Relaxed surfaces of KZrS2 (R-3m)

Miller indices refer to the conventional cell with roughly a = 3.8 Å, c = 22.7 Å. A slab's termination, or an adsorbate's site, needn't be the most stable one. Unless it was free, the lattice is the bulk crystal's, which may come from another functional.

A (10-14) slab (6 K, 12 S and 6 Zr atoms), relaxed in r2SCAN:
24
Lattice="3.7433 0 0 0 8.5843 0 0 0 29.9252" pbc="T T F"
K 1.872 3.634 7.647
S 0 6.247 7.72
S 0 1.126 8.034
Zr 1.872 7.946 8.328
Zr 0 1.057 10.747
K 0 5.287 10.737
S 1.872 2.89 10.829
S 1.872 7.77 10.759
S 0 0.794 13.373
Zr 1.872 2.589 13.388
K 1.872 6.871 13.623
S 0 4.411 13.786
S 1.872 2.541 16.14
K 0 0.081 16.303
Zr 0 4.363 16.537
S 1.872 6.158 16.552
S 0 4.062 19.096
K 1.872 1.665 19.188
Zr 1.872 5.895 19.178
S 0 7.766 19.167
Zr 0 7.59 21.597
S 1.872 5.825 21.891
S 1.872 0.705 22.206
K 0 3.318 22.278

A (0001) slab (4 K, 8 S and 4 Zr atoms), relaxed in r2SCAN:
16
Lattice="3.7433 0 0 0 6.4836 0 0 0 30.3932" pbc="T T F"
K 0 6.468 7.948
S 0 2.178 9.996
S 1.872 5.387 10.004
Zr 1.872 1.101 11.47
Zr 0 4.306 11.482
S 0 0.004 12.968
S 1.872 3.239 12.991
K 0 2.154 15.199
K 1.872 5.41 15.194
S 1.872 1.077 17.425
S 0 4.325 17.403
Zr 1.872 3.258 18.911
Zr 0 6.463 18.923
S 0 2.177 20.389
S 1.872 5.386 20.398
K 1.872 1.096 22.445

A (10-17) slab (14 K, 28 S and 14 Zr atoms), relaxed in r2SCAN:
56
Lattice="7.4867 0 0 -1.8717 10.5936 0 0 0 31.4473" pbc="T T F"
K 5.613 10.109 7.633
S 0.021 8.078 8.57
S 3.723 8.077 8.574
S 0 4.677 9.17
S 3.744 4.693 9.173
Zr 1.869 6.495 9.325
Zr 5.618 6.483 9.315
K 1.906 2.315 9.948
K 5.581 2.315 9.949
S 0 0.019 10.684
S 1.872 10.586 10.726
Zr 0.001 8.837 11.185
Zr 3.742 8.838 11.184
S 1.871 7.006 11.699
S 5.616 7.007 11.682
K 0.001 4.592 12.356
K 3.743 4.599 12.358
S 1.871 2.275 13.138
S 5.615 2.275 13.138
Zr 0.001 0.365 13.242
Zr 3.742 0.38 13.273
S 0.001 9.252 13.762
S 3.743 9.252 13.76
K 1.87 6.929 14.682
K 5.617 6.926 14.677
S 0 4.61 15.495
S 3.743 4.607 15.484
Zr 1.869 2.805 15.724
Zr 5.617 2.805 15.724
S 0 1 15.952
S 3.743 1.003 15.963
K -0.002 9.278 16.77
K 3.745 9.275 16.765
S 1.872 6.951 17.687
S 5.614 6.952 17.685
Zr -0.001 5.245 18.205
Zr 3.744 5.23 18.174
S 1.871 3.335 18.309
S 5.615 3.335 18.309
K -0.001 1.018 19.091
K 3.744 1.011 19.089
S 3.744 9.198 19.748
S -0.001 9.197 19.765
Zr 1.873 7.366 20.263
Zr 5.614 7.366 20.262
S 3.743 5.617 20.721
S 0 5.591 20.763
K 1.906 3.295 21.498
K 5.581 3.295 21.5
Zr -0.003 9.721 22.132
Zr 3.746 9.708 22.123
S 0 0.933 22.277
S 3.743 0.917 22.275
S 1.892 8.127 22.873
S 5.594 8.126 22.878
K 0.002 6.095 23.815

A (1 0 -1 10) slab (7 K, 14 S and 7 Zr atoms), relaxed in r2SCAN:
28
Lattice="3.7433 0 0 0 13.1064 0 0 0 27.8104" pbc="T T F"
K 0 5.824 7.094
S 0 2.866 7.818
Zr 1.872 1.37 8.747
S 0 12.668 8.891
S 1.872 5.65 9.54
K 1.872 10.243 9.915
Zr 0 3.975 10.312
S 1.872 2.211 11.02
S 0 8.262 11.474
Zr 1.872 6.444 11.971
K 0 13.005 12.029
S 0 4.841 12.77
S 1.872 10.927 13.29
K 1.872 2.673 13.905
Zr 0 9.226 13.905
S 1.872 7.525 14.52
S 0 0.505 15.04
K 0 5.447 15.782
Zr 1.872 12.008 15.84
S 0 10.19 16.337
S 1.872 3.135 16.79
Zr 0 1.37 17.499
K 1.872 8.209 17.896
S 1.872 12.802 18.27
S 0 5.784 18.919
Zr 1.872 3.976 19.063
S 0 2.48 19.993
K 0 12.628 20.716
